Relaxed structures from a DFT study of interstitial C in AlN (P63mc)

They can include metastable forms, forms that only their symmetry keeps from distorting, and reference structures, such as a clean host or a free molecule. Many lattices were held, and may come from another functional. Learned potentials proposed many of the starting structures, and made any amorphous part.

A supercell with the defect (36 Al, 1 C and 36 N atoms, net moment 2 μB), relaxed in HSE06:
73
Lattice="-7.7678 -2.6908 -4.9789 7.7678 2.6908 -4.9789 4.6607 -8.0725 4.9789" pbc="T T T"
N -1.544 -0.893 -8.045
N 1.563 -0.888 -8.036
Al 0.004 -1.801 -7.465
Al 3.145 -1.562 -7.306
N -1.574 -4.489 -5.551
N 1.513 -4.503 -5.557
N -3.101 -1.788 -5.552
N -0.002 -1.784 -5.57
N 4.674 0.921 -5.56
N 4.749 -4.53 -5.436
N 3.106 -1.692 -5.438
Al 3.125 -3.576 -5.096
Al 1.557 -6.307 -4.992
Al -3.125 -3.589 -4.977
Al -0.032 -3.574 -4.982
Al -1.552 -0.886 -4.969
Al 6.227 1.803 -4.965
Al 4.682 -6.32 -4.936
Al 1.518 -0.865 -4.935
Al 4.691 -0.857 -4.932
N -1.477 -6.283 -3.078
N 1.582 -6.314 -3.117
N 4.664 -6.303 -3.059
N 7.758 -6.294 -3.066
N -0.035 -3.568 -3.108
N 3.097 -3.59 -3.108
N 6.235 -3.576 -3.056
N -3.085 -3.52 -3.075
N -1.536 -0.868 -3.072
N 1.522 -0.891 -3.059
N 4.663 -0.875 -3.056
N 7.696 -0.902 -3.076
C -4.417 -6.142 -2.568
Al 1.508 -4.51 -2.613
Al 4.672 -4.494 -2.561
Al 3.096 -1.775 -2.559
Al 0.054 -7.185 -2.486
Al 3.117 -7.179 -2.472
Al 6.203 -7.169 -2.464
Al -1.565 -4.485 -2.488
Al 7.75 -4.52 -2.471
Al 9.151 -1.89 -2.465
Al -0.01 -1.796 -2.473
Al 6.174 -1.794 -2.462
Al -3.081 -1.743 -2.482
Al 4.673 0.905 -2.466
Al -2.878 -7.253 -2.327
N 1.451 -4.546 -0.763
N 4.671 -4.484 -0.655
N 3.108 -1.783 -0.654
N -1.54 -9.891 -0.571
N 0.014 -7.192 -0.586
N 3.113 -7.163 -0.571
N 6.206 -7.159 -0.569
N -1.573 -4.487 -0.587
N 7.761 -4.499 -0.583
N 10.893 -4.482 -0.593
N 0.004 -1.803 -0.57
Al 3.035 -3.628 -0.375
Al 0.002 -8.977 0.013
Al -1.503 -6.266 0.044
Al 1.552 -6.27 -0.01
Al 7.769 -6.282 0.018
Al 4.658 -6.244 0.01
Al -0.001 -3.605 -0.016
Al 6.205 -3.594 -0.002
Al 1.573 -0.924 0.011
N 2.656 -3.84 1.38
N 1.521 -6.336 1.906
N 4.692 -6.267 1.92
N 7.776 -6.29 1.917
Al 3.121 -7.154 2.492
Al 6.228 -7.195 2.513

A supercell with the defect (36 Al, 1 C and 36 N atoms, net moment 2 μB), relaxed in PBEsol:
73
Lattice="-7.7678 -2.6908 -4.9789 7.7678 2.6908 -4.9789 4.6607 -8.0725 4.9789" pbc="T T T"
N -1.544 -0.893 -8.045
N 1.564 -0.89 -8.038
Al 0.006 -1.799 -7.467
Al 3.139 -1.57 -7.301
N -1.576 -4.489 -5.55
N -0.003 -1.784 -5.571
N 4.674 0.921 -5.561
N 1.505 -4.508 -5.534
N -3.101 -1.788 -5.55
N 4.75 -4.529 -5.426
N 3.107 -1.693 -5.427
Al 3.121 -3.579 -5.101
Al 1.556 -6.314 -4.99
Al -3.128 -3.591 -4.98
Al -0.038 -3.571 -4.98
Al -1.552 -0.886 -4.968
Al 6.228 1.802 -4.965
Al 4.682 -6.324 -4.935
Al 1.513 -0.863 -4.935
Al 4.696 -0.855 -4.932
N -1.487 -6.283 -3.079
N 1.58 -6.32 -3.116
N 4.663 -6.307 -3.058
N 7.759 -6.292 -3.066
N -0.042 -3.566 -3.106
N 3.097 -3.591 -3.107
N 6.24 -3.572 -3.056
N -3.092 -3.531 -3.076
N -1.538 -0.87 -3.071
N 1.518 -0.89 -3.059
N 4.67 -0.873 -3.057
N 7.709 -0.902 -3.072
Al 1.503 -4.512 -2.627
Al 4.677 -4.495 -2.571
Al 3.097 -1.771 -2.571
Al 0.051 -7.186 -2.483
Al 3.116 -7.18 -2.469
Al 6.205 -7.17 -2.464
C -4.458 -6.168 -2.534
Al -1.568 -4.486 -2.486
Al 7.755 -4.515 -2.47
Al -0.012 -1.797 -2.469
Al 6.181 -1.793 -2.461
Al -3.084 -1.747 -2.483
Al 4.673 0.906 -2.464
Al 9.172 -1.877 -2.45
Al -2.886 -7.254 -2.321
N 1.449 -4.548 -0.774
N 4.677 -4.484 -0.665
N 3.109 -1.777 -0.666
N -1.54 -9.89 -0.571
N 0.016 -7.19 -0.584
N 3.114 -7.162 -0.568
N 6.205 -7.159 -0.569
N -1.569 -4.485 -0.586
N 7.76 -4.501 -0.582
N 10.894 -4.483 -0.594
N 0.005 -1.803 -0.567
Al 3.037 -3.626 -0.41
Al 0.002 -8.975 0.013
Al -1.499 -6.262 0.045
Al 1.556 -6.263 -0.007
Al 7.769 -6.284 0.018
Al 4.657 -6.241 0.008
Al 0.009 -3.606 -0.012
Al 6.204 -3.595 -0.005
Al 1.576 -0.926 0.01
N 2.673 -3.822 1.352
N 1.529 -6.325 1.91
N 4.69 -6.265 1.918
N 7.775 -6.291 1.918
Al 3.122 -7.154 2.491
Al 6.227 -7.194 2.513

A supercell with the defect (36 Al, 1 C and 36 N atoms, net moment 2 μB), relaxed in RPBE:
73
Lattice="-7.7678 -2.6908 -4.9789 7.7678 2.6908 -4.9789 4.6607 -8.0725 4.9789" pbc="T T T"
N -1.545 -0.893 -8.045
N 1.564 -0.89 -8.038
Al 0.005 -1.799 -7.467
Al 3.139 -1.568 -7.3
N -0.003 -1.784 -5.571
N 4.674 0.921 -5.561
N -1.576 -4.489 -5.55
N 1.506 -4.507 -5.536
N -3.101 -1.788 -5.55
N 4.751 -4.531 -5.424
N 3.106 -1.691 -5.425
Al 3.123 -3.578 -5.105
Al 1.556 -6.313 -4.991
Al -3.128 -3.591 -4.98
Al -0.038 -3.571 -4.981
Al -1.552 -0.886 -4.968
Al 6.228 1.802 -4.965
Al 4.682 -6.325 -4.934
Al 1.512 -0.863 -4.934
Al 4.696 -0.855 -4.931
N -1.487 -6.283 -3.08
N 1.58 -6.32 -3.117
N 4.663 -6.308 -3.057
N 7.758 -6.293 -3.067
N -0.042 -3.566 -3.106
N 3.097 -3.591 -3.109
N 6.24 -3.572 -3.055
N -3.092 -3.53 -3.077
N -1.538 -0.87 -3.071
N 1.517 -0.89 -3.058
N 4.67 -0.873 -3.056
N 7.708 -0.901 -3.073
Al 1.504 -4.511 -2.627
Al 4.676 -4.495 -2.571
Al 3.097 -1.771 -2.571
Al 0.05 -7.186 -2.484
Al 3.115 -7.18 -2.469
Al 6.205 -7.17 -2.464
C -4.448 -6.163 -2.53
Al -1.569 -4.486 -2.488
Al 7.755 -4.516 -2.471
Al 9.172 -1.877 -2.452
Al -0.013 -1.797 -2.469
Al 6.181 -1.793 -2.461
Al -3.084 -1.747 -2.484
Al 4.673 0.906 -2.465
Al -2.884 -7.255 -2.32
N 1.448 -4.548 -0.773
N 4.677 -4.484 -0.664
N 3.11 -1.777 -0.665
N -1.54 -9.891 -0.571
N 0.016 -7.191 -0.585
N 3.114 -7.162 -0.568
N 6.205 -7.158 -0.569
N -1.571 -4.486 -0.586
N 7.76 -4.5 -0.582
N 10.894 -4.483 -0.594
N 0.005 -1.803 -0.566
Al 3.038 -3.625 -0.408
Al 0.002 -8.976 0.012
Al -1.498 -6.263 0.045
Al 1.555 -6.264 -0.007
Al 7.769 -6.284 0.018
Al 4.657 -6.24 0.008
Al 0.007 -3.606 -0.013
Al 6.204 -3.595 -0.005
Al 1.576 -0.926 0.01
N 2.676 -3.821 1.356
N 1.529 -6.326 1.909
N 4.69 -6.265 1.917
N 7.774 -6.291 1.918
Al 3.122 -7.154 2.49
Al 6.226 -7.193 2.513

A supercell with the defect (36 Al, 1 C and 36 N atoms, net moment 2 μB), relaxed in r2SCAN:
73
Lattice="-7.7678 -2.6908 -4.9789 7.7678 2.6908 -4.9789 4.6607 -8.0725 4.9789" pbc="T T T"
N -1.545 -0.893 -8.046
N 1.563 -0.889 -8.036
Al 0.004 -1.8 -7.465
Al 3.144 -1.562 -7.306
N -1.574 -4.489 -5.552
N 1.512 -4.504 -5.558
N -3.101 -1.789 -5.553
N -0.002 -1.784 -5.569
N 4.674 0.921 -5.56
N 4.753 -4.533 -5.436
N 3.106 -1.688 -5.437
Al 3.126 -3.575 -5.105
Al 1.557 -6.307 -4.992
Al -3.125 -3.59 -4.977
Al -0.031 -3.574 -4.982
Al -1.552 -0.887 -4.969
Al 6.227 1.802 -4.965
Al 4.682 -6.321 -4.935
Al 1.517 -0.864 -4.935
Al 4.69 -0.856 -4.931
N -1.479 -6.283 -3.079
N 1.581 -6.313 -3.117
N 4.663 -6.303 -3.059
N 7.757 -6.294 -3.066
N -0.035 -3.569 -3.108
N 3.097 -3.591 -3.113
N 6.234 -3.576 -3.056
N -3.086 -3.522 -3.076
N -1.537 -0.869 -3.073
N 1.523 -0.891 -3.059
N 4.663 -0.876 -3.056
N 7.697 -0.902 -3.077
C -4.417 -6.141 -2.552
Al 1.51 -4.509 -2.613
Al 4.671 -4.494 -2.56
Al 3.097 -1.776 -2.559
Al 0.053 -7.185 -2.486
Al 3.116 -7.179 -2.472
Al 6.203 -7.168 -2.464
Al -1.565 -4.485 -2.488
Al 7.751 -4.518 -2.47
Al 9.155 -1.887 -2.467
Al -0.01 -1.796 -2.473
Al 6.175 -1.794 -2.462
Al -3.082 -1.744 -2.481
Al 4.673 0.904 -2.466
Al -2.879 -7.253 -2.326
N 1.452 -4.545 -0.762
N 4.67 -4.484 -0.655
N 3.108 -1.784 -0.654
N -1.54 -9.891 -0.571
N 0.014 -7.192 -0.587
N 3.113 -7.163 -0.572
N 6.205 -7.158 -0.569
N -1.573 -4.488 -0.587
N 7.761 -4.498 -0.583
N 10.893 -4.482 -0.593
N 0.004 -1.803 -0.571
Al 3.036 -3.628 -0.37
Al 0.002 -8.977 0.013
Al -1.503 -6.267 0.044
Al 1.552 -6.271 -0.011
Al 7.769 -6.282 0.018
Al 4.657 -6.244 0.011
Al -0.001 -3.605 -0.016
Al 6.204 -3.594 -0.003
Al 1.573 -0.925 0.012
N 2.661 -3.839 1.383
N 1.522 -6.335 1.905
N 4.691 -6.266 1.92
N 7.775 -6.291 1.917
Al 3.12 -7.155 2.492
Al 6.228 -7.195 2.513
